Relaxed structures: Lu2ZnO4

One point defect at a time was put into Lu2ZnO4: O vacancy (site 2 of 4); O vacancy (site 3 of 4); Lu interstitial. The perfect cell has 28 atoms. Its lattice was held, and the atoms relaxed.

Lu2ZnO4 (C2/m), relaxed in HSE06:
{"group": "C2/m", "cell": {"a": 13.24, "b": 3.461, "c": 9.652, "beta": 121.76}, "sites": [["Lu", "4i", 0.1112, 0, 0.451], ["Lu", "4i", 0.157, 0.5, 0.8142], ["O", "4i", 0.0433, 0.5, 0.2798], ["O", "4i", 0.0826, 0, 0.6541], ["O", "4i", 0.2012, 0.5, 0.0656], ["O", "4i", 0.2469, 0.5, 0.6309], ["Zn", "4i", 0.153, 0.5, 0.214]]}

Lu2ZnO4 (C2/m), relaxed in r2SCAN:
{"group": "C2/m", "cell": {"a": 13.193, "b": 3.448, "c": 9.629, "beta": 121.97}, "sites": [["Lu", "4i", 0.1123, 0, 0.4522], ["Lu", "4i", 0.1574, 0.5, 0.8135], ["O", "4i", 0.0427, 0.5, 0.2791], ["O", "4i", 0.0823, 0, 0.654], ["O", "4i", 0.2, 0.5, 0.0644], ["O", "4i", 0.2465, 0.5, 0.6308], ["Zn", "4i", 0.1495, 0.5, 0.2095]]}

Lu2ZnO4 (C2/m), relaxed in r2SCAN+D3(BJ):
{"group": "C2/m", "cell": {"a": 13.152, "b": 3.435, "c": 9.616, "beta": 122.15}, "sites": [["Lu", "4i", 0.1126, 0, 0.4524], ["Lu", "4i", 0.1579, 0.5, 0.8135], ["O", "4i", 0.042, 0.5, 0.2784], ["O", "4i", 0.0825, 0, 0.6538], ["O", "4i", 0.1991, 0.5, 0.0636], ["O", "4i", 0.2468, 0.5, 0.6311], ["Zn", "4i", 0.1481, 0.5, 0.2079]]}

A neutral O vacancy (site 2 of 4) in Lu2ZnO4 (C2/m), 28-atom cell, relaxed in HSE06:
27
Lattice="-6.6185 1.7304 -0.1326 0 6.9217 0 -1.3741 -1.7304 -8.236" pbc="T T T"
O -5.667 1.742 -7.79
O -5.713 5.169 -7.812
Lu -4.342 0.005 -6.834
Lu -4.564 3.463 -6.758
Zn -7.045 1.267 -6.568
Zn -7.092 5.59 -6.57
O -2.242 -0.007 -5.988
O -2.316 3.483 -5.942
O -4.304 1.676 -5.467
O -4.363 5.265 -5.44
O -6.514 3.473 -5.165
Lu -2.205 1.731 -4.63
Lu -2.379 5.202 -4.555
Lu -5.67 1.808 -3.787
Lu -5.743 5.116 -3.755
O -1.397 -0.031 -3.088
O -1.384 3.501 -3.062
O -3.654 1.755 -2.938
O -3.731 5.172 -2.894
O -5.733 6.945 -2.491
O -5.703 3.444 -2.338
Zn -0.912 1.689 -1.82
Zn -0.914 5.214 -1.793
Lu -3.525 3.462 -1.57
Lu -3.586 6.924 -1.603
O -2.307 1.709 -0.626
O -2.328 5.213 -0.575

A neutral O vacancy (site 2 of 4) in Lu2ZnO4 (C2/m), 28-atom cell, relaxed in PBEsol:
27
Lattice="-6.5647 1.7193 -0.119 0 6.8771 0 -1.3473 -1.7193 -8.1705" pbc="T T T"
O -5.616 1.728 -7.729
O -5.661 5.141 -7.747
Lu -4.3 0.002 -6.775
Lu -4.518 3.442 -6.693
Zn -6.966 1.236 -6.487
Zn -7.019 5.573 -6.491
O -2.215 -0.009 -5.948
O -2.296 3.462 -5.906
O -4.258 1.665 -5.418
O -4.321 5.231 -5.389
O -6.45 3.45 -5.124
Lu -2.176 1.72 -4.588
Lu -2.343 5.169 -4.509
Lu -5.625 1.794 -3.757
Lu -5.696 5.085 -3.723
O -1.385 -0.031 -3.076
O -1.378 3.478 -3.049
O -3.621 1.741 -2.912
O -3.697 5.142 -2.864
O -5.678 6.901 -2.453
O -5.639 3.422 -2.311
Zn -0.889 1.677 -1.797
Zn -0.893 5.186 -1.751
Lu -3.487 3.439 -1.555
Lu -3.552 6.881 -1.585
O -2.279 1.697 -0.613
O -2.307 5.18 -0.555

A neutral O vacancy (site 2 of 4) in Lu2ZnO4 (C2/m), 28-atom cell, relaxed in r2SCAN:
27
Lattice="-6.5953 1.7242 -0.1179 0 6.8967 0 -1.3518 -1.7242 -8.1945" pbc="T T T"
O -5.644 1.735 -7.752
O -5.691 5.15 -7.773
Lu -4.317 0.004 -6.794
Lu -4.542 3.451 -6.714
Zn -7.008 1.233 -6.524
Zn -7.062 5.592 -6.531
O -2.221 -0.006 -5.964
O -2.302 3.47 -5.919
O -4.279 1.668 -5.433
O -4.34 5.248 -5.406
O -6.48 3.46 -5.133
Lu -2.183 1.725 -4.601
Lu -2.355 5.183 -4.524
Lu -5.649 1.801 -3.765
Lu -5.722 5.098 -3.731
O -1.387 -0.031 -3.074
O -1.377 3.491 -3.049
O -3.637 1.749 -2.919
O -3.713 5.155 -2.873
O -5.706 6.92 -2.464
O -5.67 3.432 -2.314
Zn -0.885 1.681 -1.785
Zn -0.89 5.199 -1.751
Lu -3.501 3.45 -1.558
Lu -3.567 6.9 -1.591
O -2.287 1.702 -0.613
O -2.311 5.195 -0.557

A neutral O vacancy (site 2 of 4) in Lu2ZnO4 (C2/m), 28-atom cell, relaxed in r2SCAN+D3(BJ):
27
Lattice="-6.5753 1.7173 -0.1039 0 6.8693 0 -1.3308 -1.7173 -8.1641" pbc="T T T"
O -5.62 1.728 -7.721
O -5.666 5.13 -7.741
Lu -4.298 0.003 -6.764
Lu -4.517 3.438 -6.682
Zn -6.978 1.23 -6.492
Zn -7.032 5.564 -6.497
O -2.206 -0.005 -5.946
O -2.288 3.456 -5.902
O -4.26 1.661 -5.405
O -4.319 5.227 -5.377
O -6.456 3.448 -5.112
Lu -2.168 1.718 -4.58
Lu -2.334 5.163 -4.502
Lu -5.628 1.792 -3.743
Lu -5.699 5.081 -3.709
O -1.374 -0.031 -3.059
O -1.366 3.478 -3.035
O -3.618 1.741 -2.903
O -3.693 5.135 -2.858
O -5.68 6.893 -2.437
O -5.643 3.419 -2.293
Zn -0.868 1.673 -1.764
Zn -0.875 5.178 -1.729
Lu -3.548 6.873 -1.578
Lu -3.482 3.436 -1.546
O -2.271 1.695 -0.602
O -2.296 5.176 -0.543

A neutral O vacancy (site 3 of 4) in Lu2ZnO4 (C2/m), 28-atom cell, relaxed in HSE06:
27
Lattice="-6.6185 1.7304 -0.1326 0 6.9217 0 -1.3741 -1.7304 -8.236" pbc="T T T"
O -5.578 1.807 -7.83
O -5.583 5.134 -7.784
Lu -4.365 -0.013 -6.781
Zn -7.055 1.755 -6.678
Lu -4.415 3.478 -6.668
Zn -7.068 5.19 -6.618
O -2.235 -0.023 -6.036
O -2.265 3.486 -5.983
O -4.29 1.708 -5.462
O -6.526 3.465 -5.394
O -4.263 5.215 -5.371
O -6.574 6.912 -5.334
Lu -2.263 1.722 -4.592
Lu -2.217 5.2 -4.489
Lu -5.8 1.703 -3.834
Lu -5.769 5.217 -3.764
O -1.455 0.101 -3.195
O -1.464 3.352 -3.169
O -3.779 1.714 -2.956
O -3.684 5.203 -2.812
O -5.733 3.45 -2.43
O -5.812 6.931 -2.371
Zn -0.94 1.709 -1.848
Lu -3.568 3.399 -1.672
Lu -3.62 6.979 -1.644
Zn -0.909 5.202 -1.235
O -2.352 1.718 -0.635

A neutral O vacancy (site 3 of 4) in Lu2ZnO4 (C2/m), 28-atom cell, relaxed in PBEsol:
27
Lattice="-6.5647 1.7193 -0.119 0 6.8771 0 -1.3473 -1.7193 -8.1705" pbc="T T T"
O -5.521 1.794 -7.767
O -5.526 5.099 -7.725
Lu -4.335 -0.013 -6.711
Zn -6.999 1.743 -6.636
Lu -4.371 3.455 -6.613
Zn -7.018 5.152 -6.596
O -2.214 -0.023 -5.987
O -2.242 3.463 -5.947
O -4.243 1.7 -5.408
O -6.462 3.444 -5.322
O -4.218 5.179 -5.324
O -6.501 6.867 -5.277
Lu -2.228 1.712 -4.543
Lu -2.187 5.165 -4.447
Lu -5.75 1.693 -3.797
Lu -5.72 5.184 -3.731
O -1.446 0.086 -3.156
O -1.453 3.347 -3.137
O -3.737 1.707 -2.928
O -3.651 5.169 -2.794
O -5.669 3.428 -2.39
O -5.754 6.888 -2.336
Zn -0.901 1.69 -1.786
Lu -3.513 3.382 -1.655
Lu -3.576 6.931 -1.632
Zn -0.92 5.173 -1.237
O -2.322 1.707 -0.608

A neutral O vacancy (site 3 of 4) in Lu2ZnO4 (C2/m), 28-atom cell, relaxed in r2SCAN:
27
Lattice="-6.5953 1.7242 -0.1179 0 6.8967 0 -1.3518 -1.7242 -8.1945" pbc="T T T"
O -5.55 1.801 -7.789
O -5.555 5.113 -7.744
Lu -4.352 -0.013 -6.732
Zn -7.035 1.753 -6.663
Lu -4.384 3.465 -6.634
Zn -7.051 5.167 -6.613
O -2.218 -0.023 -6.005
O -2.245 3.473 -5.953
O -4.261 1.706 -5.427
O -6.496 3.453 -5.345
O -4.235 5.193 -5.339
O -6.533 6.886 -5.295
Lu -2.238 1.717 -4.556
Lu -2.195 5.18 -4.46
Lu -5.776 1.698 -3.81
Lu -5.746 5.198 -3.742
O -1.447 0.091 -3.161
O -1.455 3.352 -3.139
O -3.756 1.71 -2.935
O -3.666 5.184 -2.797
O -5.701 3.438 -2.398
O -5.786 6.907 -2.342
Zn -0.905 1.696 -1.79
Lu -3.534 3.39 -1.659
Lu -3.596 6.952 -1.633
Zn -0.908 5.184 -1.234
O -2.332 1.711 -0.613

A neutral O vacancy (site 3 of 4) in Lu2ZnO4 (C2/m), 28-atom cell, relaxed in r2SCAN+D3(BJ):
27
Lattice="-6.5753 1.7173 -0.1039 0 6.8693 0 -1.3308 -1.7173 -8.1641" pbc="T T T"
O -5.525 1.793 -7.756
O -5.529 5.093 -7.713
Lu -4.334 -0.013 -6.699
Zn -7.008 1.746 -6.634
Lu -4.356 3.451 -6.612
Zn -7.024 5.144 -6.589
O -2.204 -0.023 -5.983
O -2.229 3.459 -5.935
O -4.24 1.702 -5.399
O -6.472 3.439 -5.312
O -4.215 5.17 -5.313
O -6.503 6.859 -5.268
Lu -2.22 1.71 -4.534
Lu -2.179 5.16 -4.44
Lu -5.751 1.692 -3.785
Lu -5.722 5.177 -3.719
O -1.434 0.087 -3.139
O -1.442 3.343 -3.119
O -3.735 1.703 -2.919
O -3.648 5.164 -2.785
O -5.672 3.424 -2.371
O -5.762 6.88 -2.316
Zn -0.886 1.688 -1.765
Lu -3.511 3.378 -1.644
Lu -3.574 6.923 -1.619
Zn -0.9 5.163 -1.226
O -2.315 1.704 -0.597

A neutral Lu interstitial in Lu2ZnO4 (C2/m), 28-atom cell, spin-polarized, relaxed in HSE06:
29
Lattice="-6.6185 1.7304 -0.1326 0 6.9217 0 -1.3741 -1.7304 -8.236" pbc="T T T"
O -5.598 1.902 -7.961
O -5.87 4.915 -7.982
Zn -7.51 5.962 -7.33
Lu -4.421 3.488 -6.779
Lu -4.54 0.048 -6.663
Zn -7.153 1.804 -6.561
O -2.306 3.504 -6.048
O -2.434 0.005 -5.88
O -6.63 6.98 -5.515
O -4.378 1.794 -5.431
O -4.407 5.194 -5.441
O -6.66 3.281 -5.2
Lu -2.303 1.794 -4.626
Lu -2.383 5.183 -4.525
Lu -6.032 5.125 -4.03
Lu -5.824 1.81 -3.725
O -1.537 3.511 -3.374
O -1.522 -0.206 -3.069
O -3.743 1.792 -2.878
O -3.892 5.001 -2.672
O -5.775 6.729 -2.452
O -6.157 3.548 -2.334
Lu -2.789 3.349 -1.652
Lu -3.288 6.99 -1.724
Zn -0.6 5.804 -1.358
Lu -5.381 5.006 -0.976
O -2.174 5.146 -0.559
Zn -0.413 1.065 -0.379
O -2.312 1.571 -0.441

A neutral Lu interstitial in Lu2ZnO4 (C2/m), 28-atom cell, spin-polarized, relaxed in PBEsol:
29
Lattice="-6.5647 1.7193 -0.119 0 6.8771 0 -1.3473 -1.7193 -8.1705" pbc="T T T"
O -5.532 1.886 -7.898
O -5.803 4.906 -7.893
Zn -7.461 5.93 -7.3
Lu -4.383 3.466 -6.705
Lu -4.502 0.039 -6.612
Zn -7.097 1.756 -6.526
O -2.267 3.479 -5.999
O -2.411 0.004 -5.839
O -4.322 1.777 -5.385
O -4.351 5.162 -5.391
O -6.553 6.952 -5.389
O -6.581 3.269 -5.164
Lu -2.263 1.776 -4.578
Lu -2.346 5.147 -4.481
Lu -5.952 5.088 -3.979
Lu -5.772 1.781 -3.708
O -1.501 3.49 -3.325
O -1.515 -0.187 -3.053
O -3.712 1.794 -2.856
O -3.871 4.962 -2.663
O -5.696 6.696 -2.409
O -6.099 3.511 -2.291
Lu -3.28 6.949 -1.709
Lu -2.765 3.331 -1.631
Zn -0.601 5.758 -1.36
Lu -5.355 4.978 -0.934
O -2.178 5.139 -0.546
Zn -0.394 1.037 -0.381
O -2.287 1.56 -0.434

A neutral Lu interstitial in Lu2ZnO4 (C2/m), 28-atom cell, spin-polarized, relaxed in r2SCAN:
29
Lattice="-6.5953 1.7242 -0.1179 0 6.8967 0 -1.3518 -1.7242 -8.1945" pbc="T T T"
O -5.553 1.892 -7.921
O -5.827 4.914 -7.921
Zn -7.479 5.953 -7.298
Lu -4.393 3.473 -6.731
Lu -4.518 0.039 -6.631
Zn -7.13 1.786 -6.546
O -2.275 3.486 -6.019
O -2.418 0 -5.852
O -4.346 1.781 -5.398
O -4.376 5.173 -5.404
O -6.594 6.963 -5.446
O -6.621 3.271 -5.18
Lu -2.278 1.779 -4.591
Lu -2.36 5.161 -4.495
Lu -5.991 5.102 -3.995
Lu -5.8 1.791 -3.709
O -1.515 3.497 -3.34
O -1.518 -0.193 -3.057
O -3.732 1.792 -2.856
O -3.884 4.98 -2.66
O -5.745 6.713 -2.421
O -6.131 3.526 -2.304
Lu -3.285 6.964 -1.71
Lu -2.78 3.339 -1.633
Zn -0.589 5.794 -1.341
Lu -5.379 4.993 -0.946
O -2.165 5.142 -0.55
Zn -0.396 1.053 -0.372
O -2.291 1.562 -0.434

A neutral Lu interstitial in Lu2ZnO4 (C2/m), 28-atom cell, spin-polarized, relaxed in r2SCAN+D3(BJ):
29
Lattice="-6.5753 1.7173 -0.1039 0 6.8693 0 -1.3308 -1.7173 -8.1641" pbc="T T T"
O -5.519 1.881 -7.886
O -5.79 4.904 -7.876
Zn -7.444 5.933 -7.256
Lu -4.364 3.456 -6.698
Lu -4.496 0.034 -6.608
Zn -7.096 1.78 -6.512
O -2.251 3.465 -5.995
O -2.399 -0.002 -5.837
O -4.321 1.769 -5.37
O -4.348 5.15 -5.377
O -6.564 6.935 -5.406
O -6.587 3.261 -5.155
Lu -2.258 1.764 -4.564
Lu -2.34 5.139 -4.475
Lu -5.957 5.081 -3.97
Lu -5.773 1.78 -3.689
O -1.497 3.483 -3.315
O -1.511 -0.184 -3.047
O -3.717 1.787 -2.841
O -3.874 4.959 -2.652
O -5.717 6.692 -2.396
O -6.108 3.506 -2.278
Lu -3.281 6.934 -1.698
Lu -2.772 3.328 -1.62
Zn -0.586 5.776 -1.339
Lu -5.371 4.977 -0.925
O -2.159 5.129 -0.544
Zn -0.393 1.05 -0.367
O -2.281 1.555 -0.43
